Relaxed surfaces of Ba4ZrPd2O8 (Immm)

Miller indices refer to the conventional cell with roughly a = 4.0 Å, b = 4.1 Å, c = 29.4 Å. A slab's termination, or an adsorbate's site, needn't be the most stable one. Unless it was free, the lattice is the bulk crystal's, which may come from another functional.

A (001) slab (4 Ba, 8 O, 2 Pd and 1 Zr atoms), relaxed in r2SCAN:
15
Lattice="4.0532 0 0 0 4.1369 0 0 0 28.1462" pbc="T T F"
O 0 0 7.905
Ba 2.027 2.068 8.061
Pd 0 0 9.911
O 0 2.068 9.885
O 0 0 11.966
Ba 2.027 2.068 11.968
Zr 0 0 14.073
O 2.027 0 14.073
O 0 2.068 14.073
O 0 0 16.18
Ba 2.027 2.068 16.178
Pd 0 0 18.236
O 0 2.068 18.261
Ba 2.027 2.068 20.086
O 0 0 20.241

A (001) slab with CO added as an adsorbate (16 Ba, 1 C, 33 O, 8 Pd and 4 Zr atoms), relaxed in r2SCAN with the first 36 atoms held:
62
Lattice="0 8.2737 0 -8.1064 -4.1369 0 0 0 28.1462" pbc="T T F"
O -4.053 0 6.655
O 0 0 6.655
O -4.053 4.137 6.655
O 0 4.137 6.655
Ba -6.08 -2.068 6.811
Ba -6.08 2.068 6.811
Ba -2.027 2.068 6.811
Ba -2.027 6.205 6.811
O -4.053 -2.068 8.635
O -4.053 2.068 8.635
O 0 2.068 8.635
O 0 6.205 8.635
Pd -4.053 0 8.661
Pd 0 0 8.661
Pd -4.053 4.137 8.661
Pd 0 4.137 8.661
Ba -6.08 -2.068 10.718
O -4.053 0 10.716
O 0 0 10.716
Ba -6.08 2.068 10.718
Ba -2.027 2.068 10.718
O -4.053 4.137 10.716
O 0 4.137 10.716
Ba -2.027 6.205 10.718
O -4.053 -2.068 12.823
O -6.08 0 12.823
Zr -4.053 0 12.823
O -2.027 0 12.823
Zr 0 0 12.823
O -4.053 2.068 12.823
O 0 2.068 12.823
O -6.08 4.137 12.823
Zr -4.053 4.137 12.823
O -2.027 4.137 12.823
Zr 0 4.137 12.823
O 0 6.205 12.823
Ba -6.075 -2.076 14.931
O -8.092 0.031 14.927
O -4.027 0.046 14.942
Ba -6.095 2.077 14.944
Ba -2.025 2.075 14.903
O -4.061 4.094 14.934
Ba -2.033 6.199 14.949
O -0.018 8.242 14.919
O -8.017 -2.072 16.856
Pd -4.159 0.001 16.976
Pd -0.086 0.006 16.961
Pd -4.162 4.148 17.005
Pd -0.089 4.127 16.973
O -3.865 6.209 16.956
O -0.17 6.203 17.139
O -4.339 2.076 17.204
Ba -6.32 -2.2 18.932
Ba -2.079 2.137 18.875
Ba -2.085 6.121 18.934
O -4.697 -0.057 18.994
O -0.101 0.07 18.962
Ba -6.329 2.181 18.95
O -0.252 4.057 18.976
O -4.259 4.206 19.005
C -4.254 -0.011 20.253
O -3.024 0.07 20.455

A (001) slab with CO added as an adsorbate (16 Ba, 1 C, 33 O, 8 Pd and 4 Zr atoms), relaxed in r2SCAN with the first 36 atoms held:
62
Lattice="0 8.2737 0 -8.1064 -4.1369 0 0 0 28.1462" pbc="T T F"
O -4.053 0 6.655
O 0 0 6.655
O -4.053 4.137 6.655
O 0 4.137 6.655
Ba -6.08 -2.068 6.811
Ba -6.08 2.068 6.811
Ba -2.027 2.068 6.811
Ba -2.027 6.205 6.811
O -4.053 -2.068 8.635
O -4.053 2.068 8.635
O 0 2.068 8.635
O 0 6.205 8.635
Pd -4.053 0 8.661
Pd 0 0 8.661
Pd -4.053 4.137 8.661
Pd 0 4.137 8.661
Ba -6.08 -2.068 10.718
O -4.053 0 10.716
O 0 0 10.716
Ba -6.08 2.068 10.718
Ba -2.027 2.068 10.718
O -4.053 4.137 10.716
O 0 4.137 10.716
Ba -2.027 6.205 10.718
O -4.053 -2.068 12.823
O -6.08 0 12.823
Zr -4.053 0 12.823
O -2.027 0 12.823
Zr 0 0 12.823
O -4.053 2.068 12.823
O 0 2.068 12.823
O -6.08 4.137 12.823
Zr -4.053 4.137 12.823
O -2.027 4.137 12.823
Zr 0 4.137 12.823
O 0 6.205 12.823
Ba -6.067 -2.076 14.924
O -8.082 0.042 14.938
O -4.066 0.05 14.925
Ba -6.099 2.074 14.934
Ba -2.022 2.06 14.917
O -4.034 4.08 14.932
O -0.016 8.242 14.932
Ba -2.029 6.213 14.952
O -7.889 -2.064 16.892
O -3.943 6.198 16.89
Pd -4.136 -0.004 16.968
Pd -0.115 0.031 17.002
Pd -4.144 4.123 16.98
Pd -0.111 4.121 16.97
O -4.354 2.059 17.14
O -0.231 6.211 17.217
Ba -6.101 -2.098 18.89
Ba -6.237 2.216 18.936
Ba -2.261 6.276 18.925
O -4.141 -0.072 18.973
O -0.221 0.112 19.001
Ba -2.371 1.91 19.005
O -0.669 3.987 18.97
O -4.302 4.178 18.986
C -0.233 3.997 20.232
O -7.121 0.051 20.442

A (001) slab with CO added as an adsorbate (16 Ba, 1 C, 33 O, 8 Pd and 4 Zr atoms), relaxed in r2SCAN with the first 36 atoms held:
62
Lattice="0 8.2737 0 -8.1064 -4.1369 0 0 0 28.1462" pbc="T T F"
O -4.053 0 6.655
O 0 0 6.655
O -4.053 4.137 6.655
O 0 4.137 6.655
Ba -6.08 -2.068 6.811
Ba -6.08 2.068 6.811
Ba -2.027 2.068 6.811
Ba -2.027 6.205 6.811
O -4.053 -2.068 8.635
O -4.053 2.068 8.635
O 0 2.068 8.635
O 0 6.205 8.635
Pd -4.053 0 8.661
Pd 0 0 8.661
Pd -4.053 4.137 8.661
Pd 0 4.137 8.661
Ba -6.08 -2.068 10.718
O -4.053 0 10.716
O 0 0 10.716
Ba -6.08 2.068 10.718
Ba -2.027 2.068 10.718
O -4.053 4.137 10.716
O 0 4.137 10.716
Ba -2.027 6.205 10.718
O -4.053 -2.068 12.823
O -6.08 0 12.823
Zr -4.053 0 12.823
O -2.027 0 12.823
Zr 0 0 12.823
O -4.053 2.068 12.823
O 0 2.068 12.823
O -6.08 4.137 12.823
Zr -4.053 4.137 12.823
O -2.027 4.137 12.823
Zr 0 4.137 12.823
O 0 6.205 12.823
Ba -6.099 -2.089 14.919
O -8.08 0.031 14.926
Ba -6.114 2.077 14.932
Ba -2.046 2.082 14.916
O -4.053 4.229 14.925
O -0.007 8.22 14.922
O -4.008 -0.078 14.964
Ba -2.005 6.2 14.968
O -0.158 2.041 16.8
O -4.232 2.084 16.793
Pd -8.028 -0.056 16.979
Pd -4.028 0.037 16.958
Pd -8.022 4.139 16.974
Pd -3.967 4.147 16.984
O -7.952 2.041 17.152
O -3.814 6.239 17.259
Ba -1.849 1.976 18.894
Ba -6.042 2.265 18.897
Ba -5.996 -2.077 18.989
O -8.033 -0.181 18.988
O -4.363 0.224 19.004
O -3.861 3.998 18.97
O -7.855 4.254 18.967
Ba -1.81 5.897 19.002
C -3.502 -0.287 19.954
O -4.061 -1.068 20.752

A (001) slab with CO added as an adsorbate (16 Ba, 1 C, 33 O, 8 Pd and 4 Zr atoms), relaxed in r2SCAN with the first 36 atoms held:
62
Lattice="0 8.2737 0 -8.1064 -4.1369 0 0 0 28.1462" pbc="T T F"
O -4.053 0 6.655
O 0 0 6.655
O -4.053 4.137 6.655
O 0 4.137 6.655
Ba -6.08 -2.068 6.811
Ba -6.08 2.068 6.811
Ba -2.027 2.068 6.811
Ba -2.027 6.205 6.811
O -4.053 -2.068 8.635
O -4.053 2.068 8.635
O 0 2.068 8.635
O 0 6.205 8.635
Pd -4.053 0 8.661
Pd 0 0 8.661
Pd -4.053 4.137 8.661
Pd 0 4.137 8.661
Ba -6.08 -2.068 10.718
O -4.053 0 10.716
O 0 0 10.716
Ba -6.08 2.068 10.718
Ba -2.027 2.068 10.718
O -4.053 4.137 10.716
O 0 4.137 10.716
Ba -2.027 6.205 10.718
O -4.053 -2.068 12.823
O -6.08 0 12.823
Zr -4.053 0 12.823
O -2.027 0 12.823
Zr 0 0 12.823
O -4.053 2.068 12.823
O 0 2.068 12.823
O -6.08 4.137 12.823
Zr -4.053 4.137 12.823
O -2.027 4.137 12.823
Zr 0 4.137 12.823
O 0 6.205 12.823
O -8.086 0.061 14.93
Ba -6.091 2.081 14.914
Ba -2 2.081 14.909
O -4.075 4.21 14.922
O -0.012 8.204 14.924
Ba -6.09 -2.083 14.952
O -4.031 -0.076 14.958
Ba -2.029 6.197 14.956
O -8.077 -2.083 16.801
O -3.913 2.072 16.76
Pd -4.18 0.041 16.947
Pd -0.047 -0.005 16.976
Pd -4.147 4.122 16.98
Pd -0.054 4.116 16.986
O -0.199 6.192 17.172
O -4.197 -2.047 17.257
Ba -2.057 1.983 18.837
Ba -6.244 -2.086 18.982
O -0.017 0.09 18.978
O -4.635 0.242 18.959
Ba -6.346 2.262 18.952
O -4.187 3.975 18.97
O -0.185 4.011 18.99
Ba -2.114 5.905 18.987
C -3.766 -0.233 19.919
O -4.322 -0.971 20.76

A (001) slab (16 Ba, 32 O, 8 Pd and 4 Zr atoms), relaxed in r2SCAN with the first 36 atoms held:
60
Lattice="0 8.2737 0 -8.1064 -4.1369 0 0 0 28.1462" pbc="T T F"
O -4.053 0 6.655
O 0 0 6.655
O -4.053 4.137 6.655
O 0 4.137 6.655
Ba -6.08 -2.068 6.811
Ba -6.08 2.068 6.811
Ba -2.027 2.068 6.811
Ba -2.027 6.205 6.811
O -4.053 -2.068 8.635
O -4.053 2.068 8.635
O 0 2.068 8.635
O 0 6.205 8.635
Pd -4.053 0 8.661
Pd 0 0 8.661
Pd -4.053 4.137 8.661
Pd 0 4.137 8.661
Ba -6.08 -2.068 10.718
O -4.053 0 10.716
O 0 0 10.716
Ba -6.08 2.068 10.718
Ba -2.027 2.068 10.718
O -4.053 4.137 10.716
O 0 4.137 10.716
Ba -2.027 6.205 10.718
O -4.053 -2.068 12.823
O -6.08 0 12.823
Zr -4.053 0 12.823
O -2.027 0 12.823
Zr 0 0 12.823
O -4.053 2.068 12.823
O 0 2.068 12.823
O -6.08 4.137 12.823
Zr -4.053 4.137 12.823
O -2.027 4.137 12.823
Zr 0 4.137 12.823
O 0 6.205 12.823
Ba -6.057 -2.068 14.913
O -4.059 0.033 14.932
Ba -6.086 2.069 14.929
Ba -2.015 2.069 14.9
O -4.059 4.104 14.932
O -0.013 4.179 14.931
Ba -2.018 6.205 14.941
O -0.013 8.231 14.931
O -7.982 -2.068 16.827
O -3.888 6.206 16.925
Pd -4.076 0.006 16.992
Pd -0.031 0.012 16.99
Pd -4.076 4.132 16.992
Pd -0.031 4.126 16.99
O -4.307 2.069 17.091
O -0.132 6.206 17.177
Ba -6.132 -2.068 18.821
Ba -2.088 2.068 18.827
Ba -6.174 2.069 18.885
Ba -2.113 6.206 18.883
O -4.067 -0.021 19.003
O -0.028 0.105 18.999
O -0.028 4.034 18.999
O -4.069 4.159 19.003

A (001) slab (16 Ba, 32 O, 8 Pd and 4 Zr atoms), relaxed in HSE06+D4 with the first 36 atoms held:
60
Lattice="0 8.2737 0 -8.1064 -4.1369 0 0 0 28.1462" pbc="T T F"
O -4.053 0 6.655
O 0 0 6.655
O -4.053 4.137 6.655
O 0 4.137 6.655
Ba -6.08 -2.068 6.811
Ba -6.08 2.068 6.811
Ba -2.027 2.068 6.811
Ba -2.027 6.205 6.811
O -4.053 -2.068 8.635
O -4.053 2.068 8.635
O 0 2.068 8.635
O 0 6.205 8.635
Pd -4.053 0 8.661
Pd 0 0 8.661
Pd -4.053 4.137 8.661
Pd 0 4.137 8.661
Ba -6.08 -2.068 10.718
O -4.053 0 10.716
O 0 0 10.716
Ba -6.08 2.068 10.718
Ba -2.027 2.068 10.718
O -4.053 4.137 10.716
O 0 4.137 10.716
Ba -2.027 6.205 10.718
O -4.053 -2.068 12.823
O -6.08 0 12.823
Zr -4.053 0 12.823
O -2.027 0 12.823
Zr 0 0 12.823
O -4.053 2.068 12.823
O 0 2.068 12.823
O -6.08 4.137 12.823
Zr -4.053 4.137 12.823
O -2.027 4.137 12.823
Zr 0 4.137 12.823
O 0 6.205 12.823
Ba -6.08 -2.068 14.881
O -4.053 0 14.899
O 0 0 14.899
Ba -6.08 2.068 14.881
Ba -2.027 2.068 14.881
O -4.053 4.137 14.899
O 0 4.137 14.899
Ba -2.027 6.205 14.881
Pd -4.053 0 16.936
Pd 0 0 16.936
Pd -4.053 4.137 16.936
Pd 0 4.137 16.936
O -4.053 -2.068 16.964
O -4.053 2.068 16.964
O 0 2.068 16.964
O 0 6.205 16.964
Ba -6.08 -2.068 18.769
Ba -6.08 2.068 18.769
Ba -2.027 2.068 18.769
Ba -2.027 6.205 18.769
O -4.053 0 18.92
O 0 0 18.92
O -4.053 4.137 18.92
O 0 4.137 18.92

A (001) slab with CO added as an adsorbate (16 Ba, 1 C, 33 O, 8 Pd and 4 Zr atoms), relaxed in HSE06+D4 with the first 36 atoms held:
62
Lattice="0 8.2737 0 -8.1064 -4.1369 0 0 0 28.1462" pbc="T T F"
O -4.053 0 6.655
O 0 0 6.655
O -4.053 4.137 6.655
O 0 4.137 6.655
Ba -6.08 -2.068 6.811
Ba -6.08 2.068 6.811
Ba -2.027 2.068 6.811
Ba -2.027 6.205 6.811
O -4.053 -2.068 8.635
O -4.053 2.068 8.635
O 0 2.068 8.635
O 0 6.205 8.635
Pd -4.053 0 8.661
Pd 0 0 8.661
Pd -4.053 4.137 8.661
Pd 0 4.137 8.661
Ba -6.08 -2.068 10.718
O -4.053 0 10.716
O 0 0 10.716
Ba -6.08 2.068 10.718
Ba -2.027 2.068 10.718
O -4.053 4.137 10.716
O 0 4.137 10.716
Ba -2.027 6.205 10.718
O -4.053 -2.068 12.823
O -6.08 0 12.823
Zr -4.053 0 12.823
O -2.027 0 12.823
Zr 0 0 12.823
O -4.053 2.068 12.823
O 0 2.068 12.823
O -6.08 4.137 12.823
Zr -4.053 4.137 12.823
O -2.027 4.137 12.823
Zr 0 4.137 12.823
O 0 6.205 12.823
Ba -6.083 -2.076 14.889
O -8.062 0.039 14.914
O -4.063 0.041 14.893
Ba -6.097 2.074 14.884
Ba -2.037 2.056 14.882
O -4.017 4.089 14.9
Ba -2.043 6.214 14.909
O -0.01 8.248 14.898
O -7.922 -2.057 16.85
Pd -4.131 -0.006 16.911
Pd -0.125 0.029 16.939
Pd -4.149 4.121 16.923
Pd -0.129 4.121 16.905
O -4.013 6.196 16.872
O -4.295 2.057 17.039
O -0.238 6.204 17.099
Ba -6.079 -2.105 18.812
Ba -6.222 2.223 18.83
Ba -2.257 6.295 18.843
O -4.128 -0.07 18.894
O -0.256 0.083 18.91
O -0.73 3.988 18.852
O -4.344 4.161 18.902
Ba -2.372 1.903 18.967
C -0.271 3.98 20.105
O -7.156 0.063 20.258

A (001) slab with CO added as an adsorbate (16 Ba, 1 C, 33 O, 8 Pd and 4 Zr atoms), relaxed in HSE06+D4 with the first 36 atoms held:
62
Lattice="0 8.2737 0 -8.1064 -4.1369 0 0 0 28.1462" pbc="T T F"
O -4.053 0 6.655
O 0 0 6.655
O -4.053 4.137 6.655
O 0 4.137 6.655
Ba -6.08 -2.068 6.811
Ba -6.08 2.068 6.811
Ba -2.027 2.068 6.811
Ba -2.027 6.205 6.811
O -4.053 -2.068 8.635
O -4.053 2.068 8.635
O 0 2.068 8.635
O 0 6.205 8.635
Pd -4.053 0 8.661
Pd 0 0 8.661
Pd -4.053 4.137 8.661
Pd 0 4.137 8.661
Ba -6.08 -2.068 10.718
O -4.053 0 10.716
O 0 0 10.716
Ba -6.08 2.068 10.718
Ba -2.027 2.068 10.718
O -4.053 4.137 10.716
O 0 4.137 10.716
Ba -2.027 6.205 10.718
O -4.053 -2.068 12.823
O -6.08 0 12.823
Zr -4.053 0 12.823
O -2.027 0 12.823
Zr 0 0 12.823
O -4.053 2.068 12.823
O 0 2.068 12.823
O -6.08 4.137 12.823
Zr -4.053 4.137 12.823
O -2.027 4.137 12.823
Zr 0 4.137 12.823
O 0 6.205 12.823
Ba -6.097 -2.085 14.91
O -4.012 -0.073 14.928
O -8.075 0.053 14.898
Ba -6.103 2.079 14.879
Ba -2.022 2.081 14.871
O -4.071 4.214 14.89
Ba -2.026 6.2 14.909
O -0.017 8.207 14.894
O -3.985 2.069 16.707
O -0.036 2.053 16.774
Pd -4.178 0.041 16.89
Pd -0.021 -0.002 16.918
Pd -4.124 4.125 16.918
Pd -0.035 4.111 16.926
O -0.106 6.192 17.081
O -4.167 -2.041 17.164
Ba -1.995 1.985 18.762
O -8.049 -4.035 18.899
Ba -6.209 -2.079 18.909
O -4.637 0.229 18.877
Ba -6.283 2.296 18.87
O -4.145 3.98 18.887
O -0.169 4.003 18.908
Ba -2.074 5.878 18.896
C -3.723 -0.248 19.763
O -4.207 -1.031 20.604
